Relaxed structures from a DFT study of these cases:
- an O vacancy with added S near the interface of amorphous SiO2 on amorphous InGaZnO4 (model 2)
- an O vacancy near the interface of amorphous SiO2 on amorphous InGaZnO4 (model 2)

They can include metastable forms and reference structures, such as a clean host or a free molecule. Learned potentials proposed many of the starting structures, and made any amorphous part.

A periodic cell (Ga20In20O149SSi35Zn20, charge +1, net moment 1 μB), relaxed in r2SCAN:
245
Lattice="11 0 0 0 11 0 0 0 26.7144" pbc="T T T"
In 8.376 5.75 0.051
In 0.023 9.039 0.076
Zn 9.018 1.197 0.234
O 6.984 1.444 0.164
O 3.542 9.05 0.156
O 7.241 3.936 0.536
Zn 10.73 3.53 0.613
O 6.702 6.89 0.725
Zn 5.883 0.142 0.922
O 6.805 9.469 0.895
O 9.737 10.587 1.046
Ga 2.566 10.516 1.102
Zn 2.675 7.554 1.224
O 9.76 7.864 1.315
Zn 2.352 2.555 1.702
O 3.95 6.212 1.666
O 4.245 0.054 1.793
O 9.553 2.41 1.796
O 1.458 9.184 1.811
O 1.018 4.068 2.019
O 9.081 5.347 2.057
O 1.632 0.849 2.163
Zn 10.714 6.558 2.323
In 8.467 9.216 2.276
Zn 10.591 0.731 2.47
In 7.908 3.445 2.579
In 5.711 6.645 2.56
O 1.495 6.838 2.92
O 3.501 3.308 2.986
In 2.826 5.239 3.172
O 6.611 2.041 3.404
O 7.456 7.648 3.417
Ga 4.613 10.258 3.453
O 9.041 10.833 3.513
O 6.762 5.075 3.611
Ga 1.657 8.585 3.623
O 3.574 8.754 3.68
O 6.433 10.226 3.747
In 0.079 3.584 3.809
Ga 8.492 5.994 3.799
Zn 4.809 2.407 4.005
O 0.159 1.592 4.229
Zn 1.942 0.809 4.267
O 9.159 4.07 4.374
O 4.445 6.251 4.389
O 10.061 6.769 4.368
O 3.897 0.613 4.481
Ga 7.29 0.733 4.524
O 0.919 10.002 4.603
O 1.561 4.636 5.048
Zn 6.925 8.678 5.09
Zn 10.026 10.973 5.192
Ga 5.747 5.165 5.303
Ga 3.76 7.719 5.431
O 1.834 7.782 5.51
O 4.59 3.65 5.612
O 8.657 1.329 5.667
O 5.067 9.034 5.935
O 6.692 6.772 6.048
O 8.441 9.561 5.962
Ga 2.784 3.617 6.096
In 0.214 6.382 6.067
O 6.199 0.99 6.237
O 2.406 1.787 6.238
In 9.04 3.294 6.407
O 7.056 4.261 6.361
Ga 1.116 9.443 6.44
In 4.319 0.075 6.508
O 10.991 10.945 6.887
O 9.562 5.329 7.046
O 4.061 6.661 6.998
Zn 6.127 2.77 7.229
O 10.953 2.989 7.228
O 2.699 9.888 7.244
Ga 0.923 1.436 7.345
Ga 7.778 5.854 7.266
Zn 7.87 0.504 7.373
O 10.857 8.329 7.396
Zn 5.642 7.761 7.461
Ga 9.046 8.869 7.538
O 2.718 4.128 7.88
O 1.136 6.194 8.027
O 8.033 2.367 8.14
O 8.194 7.447 8.318
Zn 0.635 4.34 8.373
Ga 3.017 6.059 8.35
O 4.437 0.611 8.568
O 8.332 10.156 8.712
Zn 3.348 2.491 8.872
O 1.669 1.411 9.028
O 5.364 3.101 8.957
O 7.129 5.335 8.968
O 5.397 8.724 9.024
Ga 0.612 7.783 9.197
In 3.529 9.701 9.162
O 2.554 7.725 9.536
O 4.139 5.731 9.826
Ga 8.676 6.113 9.833
Ga 8.554 2.692 9.876
Ga 5.676 4.675 9.88
O 0.431 9.54 9.996
Zn 9.755 10.544 10.026
O 9.928 1.471 10.058
O 10.285 7.025 10.204
In 6.974 8.898 10.313
In 5.335 1.321 10.381
Ga 0.65 1.911 10.468
O 9.044 4.362 10.54
S 0.951 4.138 10.669
O 3.722 2.539 10.847
O 3.414 10.538 11.037
O 7.3 2.027 11.108
Ga 3.684 7.071 11.158
O 7.839 7.106 11.174
O 6.014 10.565 11.302
O 8.661 9.721 11.5
Ga 2.991 3.918 11.705
O 5.924 4.704 11.718
In 1.504 10.058 11.709
O 5.278 7.867 11.865
O 0.871 1.067 12.064
Zn 10.163 4.686 12.156
In 9.618 7.955 12.242
O 3.136 5.676 12.332
O 2.645 8.221 12.28
In 7.495 0.291 12.54
Zn 6.978 3.361 12.634
In 6.658 6.393 12.774
In 4.338 9.646 12.753
O 10.709 6.341 12.923
Zn 1.438 6.981 13.188
O 0.263 9.094 13.271
O 2.69 3.371 13.434
O 6.179 1.885 13.546
O 8.152 4.685 13.547
O 10.336 3.375 13.725
O 8.111 7.591 13.826
O 2.427 10.492 13.773
O 8.927 0.66 13.865
In 1.014 2.074 13.86
O 5.647 10.496 14.12
In 3.48 5.052 14.35
O 5.315 6.193 14.442
Si 1.118 9.854 14.461
Si 9.168 4.02 14.676
Si 5.614 0.991 14.782
O 0.16 0.073 14.989
O 2.154 6.473 15.102
Si 9.518 10.956 15.16
O 4.146 1.471 15.271
Si 8.155 8.085 15.369
O 9.005 9.448 15.37
O 8.226 3.003 15.504
O 4.021 8.213 15.594
O 1.657 2.474 15.718
Si 5.308 7.229 15.726
O 1.426 8.897 15.715
O 9.867 4.943 15.826
O 6.593 8.166 15.829
Si 2.512 7.758 16.048
O 6.583 1.081 16.091
Si 3.168 2.382 16.162
O 3.908 3.947 16.186
O 9.185 0.76 16.514
O 8.825 7.161 16.491
Si 7.958 1.804 16.551
O 5.086 6.212 16.971
Si 9.394 5.8 17.121
Si 4.664 4.731 17.458
O 2.541 7.537 17.632
O 3.153 1.933 17.698
O 5.927 3.878 17.896
O 8.257 5.019 17.963
O 7.949 2.363 18.064
O 10.546 6.189 18.186
O 0.731 0.789 18.431
Si 7.404 3.792 18.562
O 3.631 4.825 18.666
Si 2.003 1.773 18.815
Si 2.57 7.929 19.203
O 1.391 3.196 19.275
O 9.848 9.78 19.284
O 2.984 9.466 19.467
Si 10.84 0.054 19.585
Si 10.852 6.559 19.741
O 1.125 7.544 19.791
O 2.87 1.089 20.005
O 3.644 7.048 20.01
O 7.366 3.837 20.169
Si 3.795 5.458 20.159
O 9.915 1.139 20.381
O 0.127 5.158 20.53
O 9.686 7.432 20.473
Si 2.543 10.604 20.544
Si 9.282 8.993 20.633
O 0.946 10.501 20.647
Si 1.26 4.001 20.674
O 5.263 5.252 20.727
O 2.658 4.744 21.049
O 7.689 9.052 20.994
Si 6.492 4.462 21.381
Si 9.386 0.596 21.823
O 0.986 2.872 21.802
O 7.764 0.545 21.935
O 9.811 9.982 21.87
O 3.175 10.47 21.997
O 7.356 5.503 22.235
Si 7.23 10.018 22.245
O 5.859 3.277 22.275
O 5.639 9.885 22.337
O 10.038 1.523 22.972
Si 4.386 10.619 23.028
Si 0.464 2.268 23.194
O 4.851 1.12 23.386
O 9.621 4.975 23.401
O 8.862 7.405 23.391
Si 8.272 5.885 23.505
Si 5.292 2.643 23.622
O 7.82 9.718 23.738
O 1.387 1.216 24.042
O 3.941 3.38 24.199
O 0.486 3.482 24.251
O 0.936 6.017 24.283
Si 8.873 8.674 24.397
O 3.885 9.934 24.396
Si 10.781 4.896 24.496
O 6.446 2.813 24.764
O 3.217 7.355 24.814
O 7.538 5.63 24.894
O 10.288 9.235 24.88
Si 2.051 6.383 25.394
O 5.589 8.326 25.443
Si 4.006 8.665 25.373
Si 1.204 1.268 25.663
Si 3.455 3.534 25.728
O 8.176 8.154 25.802
O 2.738 4.967 25.932
O 10.232 4.916 26.048
O 10.785 1.831 26.211
O 2.376 2.365 26.271
O 1.529 10.809 26.282
Si 6.356 2.901 26.379
Si 6.744 8.236 26.536
O 1.297 7.163 26.597
O 4.752 3.181 26.686

A periodic cell (Ga20In20O149SSi35Zn20, charge +2), relaxed in r2SCAN:
245
Lattice="11 0 0 0 11 0 0 0 26.7144" pbc="T T T"
In 8.366 5.744 0.028
In 0.014 9.062 0.07
Zn 9.024 1.199 0.221
O 6.992 1.455 0.172
O 3.548 9.043 0.173
O 7.24 3.944 0.538
Zn 10.741 3.542 0.596
O 6.706 6.892 0.728
Zn 5.883 0.141 0.897
O 6.815 9.475 0.892
Ga 2.574 10.525 1.102
O 9.751 10.601 1.052
Zn 2.662 7.572 1.234
O 9.766 7.906 1.344
Zn 2.365 2.553 1.688
O 3.939 6.229 1.666
O 4.25 0.067 1.785
O 9.563 2.433 1.799
O 1.462 9.197 1.817
O 1.037 4.073 2.011
O 9.091 5.367 2.046
O 1.646 0.851 2.191
Zn 10.711 6.576 2.313
In 8.461 9.25 2.289
Zn 10.569 0.753 2.469
In 7.899 3.45 2.57
In 5.712 6.653 2.555
O 1.496 6.854 2.905
O 3.51 3.302 2.982
In 2.82 5.234 3.159
O 6.621 2.041 3.413
O 7.457 7.653 3.422
Ga 4.606 10.261 3.441
O 8.986 10.871 3.543
O 6.759 5.08 3.604
Ga 1.647 8.603 3.631
O 3.562 8.761 3.684
O 6.416 10.208 3.745
In 0.062 3.597 3.781
Ga 8.493 6.005 3.787
Zn 4.818 2.395 4.008
O 0.15 1.608 4.226
Zn 1.942 0.842 4.285
O 9.15 4.079 4.367
O 4.438 6.246 4.383
O 10.068 6.774 4.362
O 3.895 0.609 4.487
Ga 7.338 0.705 4.479
O 0.904 10.018 4.614
O 1.553 4.646 5.032
Zn 6.92 8.674 5.095
Zn 10.046 10.993 5.18
Ga 5.745 5.161 5.295
Ga 3.75 7.711 5.423
O 1.822 7.79 5.506
O 4.586 3.645 5.612
O 8.667 1.327 5.691
O 5.059 9.019 5.939
O 8.404 9.565 6.004
Ga 2.775 3.628 6.079
In 0.208 6.383 6.064
O 6.682 6.766 6.057
O 6.213 0.978 6.223
O 2.367 1.802 6.204
In 9.031 3.299 6.398
O 7.05 4.254 6.36
Ga 1.109 9.448 6.449
In 4.347 0.043 6.501
O 10.983 10.948 6.896
O 9.555 5.33 7.04
O 4.044 6.653 6.993
Zn 6.124 2.749 7.21
O 2.696 9.897 7.244
Ga 0.908 1.447 7.339
O 10.925 2.99 7.25
Ga 7.77 5.847 7.268
Zn 7.871 0.465 7.356
O 10.854 8.33 7.407
Zn 5.625 7.749 7.463
Ga 9.04 8.858 7.555
O 2.706 4.117 7.873
O 1.129 6.189 8.027
O 7.996 2.347 8.137
Ga 3.008 6.051 8.349
O 8.202 7.427 8.336
Zn 0.613 4.345 8.379
O 4.433 0.618 8.561
O 8.323 10.142 8.736
Zn 3.36 2.489 8.849
O 5.358 3.098 8.942
O 1.675 1.431 9.015
O 7.125 5.321 8.97
O 5.394 8.727 9.018
Ga 0.614 7.783 9.202
In 3.524 9.696 9.159
O 2.554 7.721 9.533
O 4.127 5.715 9.828
Ga 8.675 6.105 9.834
Ga 8.541 2.675 9.87
Ga 5.671 4.672 9.885
O 9.926 1.465 10.037
O 0.432 9.539 10.005
Zn 9.75 10.538 10.039
O 10.289 7.02 10.213
In 6.976 8.89 10.312
In 5.331 1.296 10.387
Ga 0.644 1.908 10.459
O 9.054 4.347 10.518
S 0.943 4.135 10.675
O 3.738 2.568 10.814
O 3.422 10.546 11.032
O 7.288 2.019 11.102
Ga 3.689 7.064 11.158
O 7.843 7.098 11.177
O 6.015 10.55 11.307
O 8.66 9.717 11.513
Ga 2.992 3.93 11.702
O 5.924 4.696 11.719
In 1.51 10.058 11.713
O 5.284 7.859 11.858
O 0.873 1.064 12.051
Zn 10.134 4.648 12.166
In 9.615 7.959 12.245
O 3.131 5.68 12.339
O 2.657 8.226 12.27
In 7.483 0.281 12.558
Zn 6.975 3.351 12.64
In 6.66 6.385 12.776
In 4.347 9.638 12.756
O 10.744 6.326 12.859
Zn 1.453 7.005 13.216
O 0.285 9.052 13.283
O 2.715 3.353 13.42
O 6.166 1.882 13.543
O 8.19 4.664 13.515
O 10.361 3.369 13.734
O 8.938 0.675 13.849
O 8.142 7.551 13.829
O 2.426 10.491 13.763
In 1.032 2.056 13.856
O 5.657 10.495 14.116
In 3.478 5.04 14.361
O 5.318 6.18 14.434
Si 1.126 9.848 14.467
Si 9.182 4.01 14.679
Si 5.612 0.989 14.788
O 0.162 0.069 14.969
O 2.154 6.482 15.096
Si 9.518 10.96 15.145
O 4.142 1.458 15.279
O 9.002 9.45 15.331
Si 8.169 8.077 15.367
O 8.229 3 15.497
O 4.031 8.204 15.584
O 1.667 2.487 15.706
Si 5.316 7.217 15.72
O 1.444 8.905 15.726
O 9.865 4.956 15.816
O 6.602 8.154 15.805
O 6.588 1.081 16.087
Si 2.525 7.76 16.057
Si 3.172 2.377 16.173
O 3.913 3.939 16.188
O 9.189 0.757 16.501
O 8.844 7.176 16.5
Si 7.964 1.802 16.551
O 5.095 6.202 16.964
Si 9.396 5.803 17.126
Si 4.669 4.726 17.464
O 2.558 7.536 17.636
O 3.142 1.926 17.703
O 5.928 3.865 17.897
O 8.248 5.019 17.947
O 7.961 2.363 18.059
O 10.546 6.179 18.193
O 0.724 0.788 18.441
Si 7.408 3.789 18.561
O 3.629 4.827 18.663
Si 1.996 1.77 18.828
Si 2.573 7.93 19.212
O 1.388 3.197 19.279
O 9.84 9.781 19.294
O 2.986 9.466 19.478
Si 10.835 0.052 19.597
Si 10.851 6.56 19.748
O 1.123 7.547 19.785
O 2.865 1.088 20.016
O 3.642 7.045 20.018
O 7.375 3.833 20.166
Si 3.796 5.455 20.16
O 9.914 1.139 20.396
O 0.131 5.163 20.54
O 9.684 7.431 20.479
Si 9.276 8.992 20.642
Si 2.539 10.601 20.556
Si 1.26 4.002 20.679
O 5.268 5.245 20.712
O 0.942 10.496 20.655
O 7.683 9.051 21.006
O 2.663 4.738 21.052
Si 6.495 4.46 21.374
Si 9.385 0.594 21.837
O 0.984 2.875 21.808
O 9.806 9.979 21.883
O 7.763 0.545 21.953
O 3.167 10.468 22.013
O 7.36 5.508 22.219
O 5.863 3.282 22.277
Si 7.224 10.018 22.255
O 5.633 9.89 22.353
O 10.04 1.519 22.986
Si 4.38 10.626 23.039
Si 0.464 2.27 23.198
O 4.838 1.129 23.394
O 9.62 4.974 23.399
O 8.867 7.403 23.39
Si 8.271 5.886 23.49
Si 5.29 2.65 23.621
O 7.81 9.711 23.751
O 1.393 1.223 24.047
O 3.944 3.395 24.203
O 0.486 3.484 24.259
O 0.934 6.025 24.287
Si 8.874 8.672 24.394
O 3.885 9.945 24.417
Si 10.782 4.901 24.491
O 6.444 2.815 24.766
O 3.217 7.36 24.828
O 7.527 5.628 24.877
O 10.289 9.24 24.874
Si 2.046 6.39 25.401
Si 4.011 8.667 25.379
O 5.595 8.332 25.451
Si 1.21 1.277 25.664
Si 3.458 3.548 25.729
O 8.189 8.14 25.807
O 2.731 4.974 25.944
O 10.229 4.927 26.045
O 10.793 1.837 26.221
O 2.382 2.372 26.281
O 1.535 10.82 26.292
Si 6.354 2.907 26.378
Si 6.754 8.238 26.536
O 1.289 7.175 26.604
O 4.753 3.192 26.693

A periodic cell (Ga20In20O149SSi35Zn20), relaxed in r2SCAN:
245
Lattice="11 0 0 0 11 0 0 0 26.7144" pbc="T T T"
In 8.404 5.798 0.084
O 3.534 9.045 0.145
In 10.994 9.045 0.051
Zn 9.026 1.172 0.229
O 6.989 1.462 0.154
O 7.248 3.964 0.533
Zn 10.732 3.526 0.615
O 6.702 6.915 0.722
O 6.802 9.494 0.886
Zn 5.901 0.18 0.972
O 9.745 10.556 0.981
Ga 2.552 10.515 1.087
Zn 2.662 7.556 1.226
O 9.729 7.822 1.274
Zn 2.362 2.55 1.723
O 3.954 6.231 1.672
O 4.231 0.056 1.775
O 9.545 2.416 1.784
O 1.446 9.175 1.796
O 1.026 4.068 2.017
O 1.625 0.846 2.131
O 9.084 5.341 2.075
Zn 10.706 6.574 2.332
In 8.491 9.249 2.253
Zn 10.564 0.734 2.438
In 7.904 3.452 2.581
In 5.714 6.672 2.568
O 1.488 6.834 2.926
O 3.535 3.322 2.971
In 2.835 5.242 3.176
O 6.61 2.022 3.361
O 7.463 7.662 3.418
Ga 4.575 10.268 3.444
O 8.94 10.844 3.529
O 6.754 5.086 3.617
Ga 1.643 8.59 3.617
O 3.553 8.755 3.674
O 6.375 10.215 3.735
In 0.07 3.603 3.804
Ga 8.486 6.006 3.81
Zn 4.828 2.404 4.016
Zn 1.929 0.801 4.203
O 0.189 1.63 4.247
Ga 7.364 0.692 4.434
O 9.155 4.093 4.384
O 4.44 6.266 4.396
O 10.053 6.793 4.378
O 3.86 0.631 4.462
O 0.926 10.011 4.59
Zn 10.072 0.107 5.142
O 1.562 4.638 5.057
Zn 6.895 8.708 5.079
Ga 5.741 5.174 5.31
Ga 3.737 7.728 5.435
O 1.813 7.788 5.518
O 4.582 3.665 5.602
O 8.634 1.382 5.653
O 5.028 9.041 5.944
Ga 2.785 3.62 6.105
In 0.203 6.39 6.072
O 6.686 6.78 6.06
O 8.301 9.615 6.071
O 6.167 0.998 6.213
O 2.449 1.792 6.313
In 9.033 3.292 6.419
O 7.045 4.267 6.377
Ga 1.089 9.466 6.434
In 4.287 0.106 6.494
O 10.98 10.95 6.899
O 4.047 6.666 7.003
O 9.555 5.332 7.061
Zn 6.145 2.738 7.223
O 2.679 9.896 7.248
Zn 7.849 0.445 7.292
O 10.951 2.984 7.252
Ga 7.765 5.854 7.275
Ga 0.925 1.428 7.356
Zn 5.628 7.782 7.448
O 10.833 8.333 7.399
Ga 9.024 8.876 7.555
O 2.714 4.141 7.892
O 1.127 6.202 8.038
O 8.032 2.331 8.146
O 8.197 7.44 8.348
Zn 0.636 4.343 8.373
Ga 3.011 6.059 8.355
O 4.439 0.6 8.576
O 8.318 10.153 8.764
Zn 3.345 2.482 8.86
O 5.362 3.097 8.949
O 1.664 1.407 9.05
O 7.128 5.328 8.982
O 5.389 8.694 9.046
In 3.533 9.698 9.149
Ga 0.602 7.785 9.193
O 2.551 7.726 9.546
O 4.128 5.721 9.838
Ga 8.675 6.115 9.838
Ga 8.55 2.691 9.866
Ga 5.667 4.669 9.876
O 0.428 9.537 10.004
Zn 9.765 10.557 10.026
O 9.924 1.48 10.106
O 10.292 7.02 10.223
In 7.018 8.927 10.267
In 5.344 1.321 10.364
Ga 0.652 1.919 10.481
O 9.04 4.362 10.548
S 0.954 4.144 10.679
O 3.73 2.538 10.849
O 3.417 10.529 11.035
O 7.299 2.033 11.113
Ga 3.677 7.079 11.153
O 7.839 7.123 11.175
O 6.025 10.562 11.299
O 8.68 9.73 11.522
Ga 3 3.921 11.698
O 5.917 4.708 11.722
In 1.509 10.057 11.707
O 5.261 7.86 11.886
O 0.883 1.067 12.074
Zn 10.164 4.689 12.156
In 9.623 7.957 12.241
O 3.126 5.682 12.335
O 2.635 8.223 12.289
In 7.512 0.299 12.526
Zn 6.981 3.367 12.626
In 4.351 9.649 12.739
In 6.65 6.407 12.76
O 10.701 6.34 12.946
Zn 1.437 6.972 13.177
O 0.26 9.102 13.275
O 2.708 3.372 13.435
O 6.195 1.889 13.555
O 8.156 4.678 13.556
O 10.345 3.369 13.731
O 8.109 7.587 13.832
O 2.43 10.498 13.781
O 8.914 0.655 13.891
In 1.031 2.076 13.859
O 5.645 10.497 14.124
In 3.492 5.06 14.34
O 5.326 6.195 14.45
Si 1.12 9.857 14.46
Si 9.175 4.015 14.678
Si 5.624 0.99 14.779
O 0.162 0.071 15.002
O 2.16 6.468 15.109
Si 9.522 10.947 15.172
O 4.157 1.478 15.272
Si 8.155 8.081 15.372
O 9.019 9.435 15.388
O 8.243 3.001 15.523
O 4.023 8.214 15.599
O 1.668 2.482 15.72
Si 5.313 7.236 15.727
O 1.428 8.896 15.716
O 9.877 4.941 15.827
O 6.593 8.179 15.834
Si 2.514 7.757 16.045
O 6.586 1.078 16.097
Si 3.182 2.393 16.157
O 3.922 3.956 16.184
O 9.186 0.747 16.531
O 8.804 7.145 16.499
Si 7.963 1.795 16.557
O 5.097 6.223 16.98
Si 9.403 5.795 17.121
Si 4.676 4.739 17.455
O 2.543 7.539 17.632
O 3.168 1.947 17.695
O 5.942 3.89 17.894
O 8.289 5.002 17.984
O 7.944 2.35 18.073
O 10.562 6.204 18.174
O 0.744 0.797 18.417
Si 7.414 3.785 18.57
O 3.641 4.825 18.663
Si 2.013 1.783 18.804
Si 2.579 7.933 19.201
O 1.396 3.204 19.266
O 9.857 9.788 19.263
O 2.996 9.469 19.464
Si 10.849 0.062 19.568
Si 10.859 6.567 19.733
O 1.136 7.547 19.795
O 2.877 1.097 19.994
O 3.655 7.051 20.004
O 7.366 3.83 20.176
Si 3.801 5.46 20.155
O 9.926 1.15 20.36
O 0.126 5.163 20.518
O 9.69 7.443 20.454
Si 2.552 10.612 20.536
Si 9.285 9.005 20.613
O 0.955 10.506 20.63
Si 1.259 4.006 20.667
O 5.265 5.248 20.727
O 2.656 4.754 21.04
O 7.692 9.068 20.969
Si 6.485 4.446 21.389
Si 9.39 0.608 21.802
O 0.987 2.876 21.79
O 9.817 9.995 21.843
O 7.767 0.558 21.9
O 3.185 10.484 21.987
Si 7.236 10.032 22.226
O 5.84 3.254 22.261
O 7.338 5.474 22.26
O 5.645 9.896 22.32
O 10.037 1.533 22.952
Si 4.392 10.619 23.028
Si 0.464 2.276 23.188
O 4.859 1.113 23.403
O 9.623 4.997 23.401
O 8.81 7.415 23.358
Si 8.261 5.888 23.519
Si 5.293 2.642 23.63
O 7.84 9.746 23.712
O 1.388 1.226 24.028
O 3.942 3.382 24.194
O 0.479 3.493 24.235
O 0.942 6.019 24.273
Si 8.872 8.677 24.375
O 3.878 9.919 24.378
Si 10.78 4.907 24.499
O 6.454 2.835 24.756
O 3.223 7.348 24.802
O 10.312 9.181 24.825
O 7.558 5.642 24.922
Si 2.054 6.385 25.39
O 5.59 8.335 25.432
Si 4.005 8.66 25.369
Si 1.211 1.273 25.656
Si 3.459 3.537 25.728
O 8.166 8.189 25.782
O 2.741 4.969 25.925
O 10.238 4.922 26.048
O 10.793 1.841 26.195
O 1.54 10.809 26.25
O 2.385 2.366 26.258
Si 6.37 2.924 26.378
Si 6.741 8.262 26.533
O 1.297 7.164 26.586
O 4.762 3.196 26.676

A periodic cell (Ga20In20O149SSi35Zn20), relaxed in r2SCAN:
245
Lattice="11 0 0 0 11 0 0 0 26.7144" pbc="T T T"
In 0.006 9.036 0.043
In 8.422 5.816 0.09
O 3.529 9.047 0.147
Zn 9.041 1.164 0.239
O 7.01 1.466 0.156
O 7.259 3.97 0.524
Zn 10.743 3.521 0.591
O 6.709 6.925 0.721
O 6.808 9.504 0.89
Zn 5.922 0.202 1.007
O 9.759 10.543 0.985
Ga 2.554 10.509 1.103
Zn 2.667 7.556 1.231
O 9.731 7.797 1.244
Zn 2.376 2.519 1.72
O 3.964 6.231 1.655
O 4.239 0.055 1.782
O 9.569 2.419 1.796
O 1.447 9.164 1.806
O 1.048 4.055 1.985
O 9.1 5.328 2.075
O 1.633 0.83 2.16
In 8.5 9.226 2.241
Zn 10.718 6.573 2.324
Zn 10.576 0.703 2.45
In 7.899 3.442 2.565
In 5.721 6.663 2.566
O 3.573 3.315 2.92
O 1.497 6.821 2.933
In 2.847 5.22 3.145
O 6.615 1.985 3.323
O 7.48 7.647 3.411
Ga 4.573 10.263 3.448
O 8.937 10.809 3.529
O 6.76 5.066 3.603
Ga 1.654 8.586 3.632
In 0.039 3.567 3.728
O 3.563 8.747 3.679
O 6.372 10.194 3.747
Ga 8.493 5.988 3.81
Zn 4.833 2.38 3.99
O 0.15 1.614 4.242
Zn 1.91 0.81 4.281
Ga 7.366 0.673 4.422
O 9.153 4.08 4.38
O 4.446 6.247 4.379
O 10.067 6.784 4.36
O 3.863 0.619 4.481
O 0.911 9.998 4.612
O 1.562 4.594 5.011
Zn 6.926 8.691 5.083
Zn 10.062 0.066 5.152
Ga 5.742 5.146 5.299
Ga 3.757 7.704 5.439
O 1.833 7.787 5.504
O 8.628 1.357 5.642
O 4.587 3.628 5.559
In 0.311 6.305 5.956
O 6.716 6.753 6.016
O 5.057 9.008 5.953
Ga 2.781 3.574 6.084
O 8.327 9.6 6.102
O 6.173 0.972 6.214
O 2.333 1.774 6.253
In 9.035 3.252 6.405
O 7.054 4.243 6.379
In 4.316 0.047 6.49
Ga 1.074 9.471 6.462
O 10.97 10.97 6.915
O 9.578 5.324 7.001
O 4.102 6.623 6.986
Zn 6.142 2.715 7.218
Ga 7.787 5.85 7.249
O 2.694 9.851 7.229
Zn 7.851 0.4 7.293
Ga 0.855 1.494 7.393
O 10.878 3.047 7.433
Zn 5.669 7.745 7.453
O 10.856 8.359 7.49
Ga 9.021 8.848 7.601
O 2.876 4.025 7.857
O 1.251 6.146 7.87
O 8.025 2.266 8.149
Ga 3.055 5.866 8.261
O 8.133 7.427 8.337
Zn 0.028 4.694 8.512
O 4.422 0.576 8.565
O 8.274 10.106 8.814
Zn 3.3 2.408 8.87
O 5.404 3.055 8.968
O 7.11 5.292 8.952
O 5.358 8.667 9.04
O 1.654 1.248 9.052
In 3.515 9.665 9.135
Ga 0.585 7.613 9.162
O 2.467 7.745 9.603
O 10.396 6.302 9.681
O 4.13 5.726 9.798
Ga 8.547 2.567 9.875
Ga 5.648 4.642 9.863
Ga 8.6 5.99 9.858
O 9.931 1.366 10.102
Zn 9.647 10.482 10.148
In 5.368 1.32 10.321
In 6.93 8.884 10.326
O 0.005 9.043 10.446
Ga 0.663 1.815 10.478
O 8.938 4.224 10.624
S 0.978 4.011 10.659
O 3.736 2.497 10.848
O 3.289 10.469 11.012
O 7.293 1.948 11.137
Ga 3.665 7.06 11.128
O 7.977 7.12 11.183
O 5.91 10.557 11.318
O 8.511 9.739 11.636
Ga 2.993 3.871 11.704
O 5.952 4.718 11.694
In 1.448 9.928 11.739
O 5.311 7.841 11.832
O 0.838 0.965 12.09
Zn 10.223 4.654 12.081
O 3.143 5.644 12.301
In 9.619 8.078 12.323
O 2.698 8.19 12.353
In 7.388 0.287 12.618
Zn 7.026 3.364 12.572
O 10.733 6.396 12.681
In 4.328 9.663 12.715
In 6.699 6.389 12.757
Zn 1.419 6.997 13.215
O 0.301 9.028 13.414
O 2.711 3.359 13.452
O 6.169 1.96 13.589
O 8.128 4.692 13.568
O 10.35 3.411 13.718
In 1.011 2.069 13.83
O 2.443 10.486 13.808
O 8.902 0.658 13.888
O 8.14 7.562 13.869
O 5.643 10.55 14.106
In 3.489 5.08 14.317
O 5.324 6.219 14.428
Si 1.155 9.876 14.54
Si 9.17 4.038 14.665
Si 5.599 1.04 14.795
O 0.159 0.087 15.014
O 2.149 6.503 15.103
Si 9.515 10.962 15.172
O 4.125 1.486 15.286
Si 8.161 8.09 15.4
O 9.021 9.444 15.378
O 8.277 3.005 15.529
O 4.033 8.217 15.623
O 1.629 2.489 15.703
Si 5.32 7.236 15.723
O 9.859 4.996 15.8
O 6.594 8.189 15.832
O 1.471 8.951 15.822
O 6.571 1.113 16.105
Si 3.141 2.416 16.147
Si 2.528 7.767 16.077
O 3.893 3.976 16.176
O 9.168 0.739 16.54
Si 7.963 1.807 16.56
O 8.809 7.187 16.552
O 5.119 6.21 16.967
Si 9.392 5.807 17.127
Si 4.667 4.738 17.451
O 3.135 1.974 17.685
O 2.571 7.491 17.654
O 5.924 3.874 17.893
O 8.262 5.007 17.959
O 7.946 2.359 18.076
O 10.557 6.174 18.187
O 0.727 0.795 18.411
Si 7.4 3.79 18.565
O 3.639 4.84 18.665
Si 1.991 1.786 18.8
Si 2.578 7.919 19.216
O 1.373 3.203 19.27
O 9.849 9.782 19.261
O 2.995 9.459 19.462
Si 10.841 0.056 19.566
Si 10.854 6.559 19.741
O 1.124 7.55 19.79
O 2.869 1.092 19.975
O 3.639 7.043 20.045
O 7.368 3.844 20.17
Si 3.798 5.451 20.167
O 9.921 1.144 20.361
O 0.131 5.165 20.539
O 9.68 7.435 20.453
Si 2.549 10.61 20.527
Si 9.278 8.998 20.612
O 0.952 10.5 20.621
Si 1.254 3.998 20.677
O 5.264 5.242 20.734
O 2.66 4.728 21.046
O 7.686 9.062 20.967
Si 6.487 4.443 21.393
Si 9.385 0.601 21.802
O 0.981 2.862 21.793
O 9.813 9.989 21.84
O 7.761 0.553 21.892
O 3.185 10.498 21.978
Si 7.229 10.028 22.223
O 5.849 3.241 22.256
O 7.337 5.47 22.27
O 5.639 9.886 22.318
O 10.031 1.522 22.955
Si 4.388 10.614 23.026
Si 0.458 2.264 23.192
O 4.869 1.103 23.41
O 9.632 5.007 23.394
O 8.807 7.42 23.354
Si 8.268 5.891 23.522
Si 5.303 2.633 23.628
O 7.839 9.75 23.707
O 1.385 1.214 24.028
O 3.952 3.374 24.19
O 0.474 3.484 24.234
O 0.958 6.01 24.269
Si 8.872 8.682 24.371
O 3.862 9.91 24.369
Si 10.788 4.906 24.494
O 6.468 2.83 24.75
O 3.235 7.34 24.81
O 10.314 9.183 24.819
O 7.573 5.647 24.929
Si 2.065 6.374 25.393
O 5.591 8.352 25.434
Si 4.003 8.662 25.373
Si 1.218 1.262 25.657
Si 3.47 3.526 25.725
O 8.164 8.202 25.778
O 2.749 4.956 25.924
O 10.246 4.925 26.042
O 10.799 1.831 26.194
O 2.397 2.352 26.251
O 1.542 10.801 26.261
Si 6.386 2.924 26.372
Si 6.742 8.274 26.534
O 1.305 7.155 26.586
O 4.777 3.185 26.668
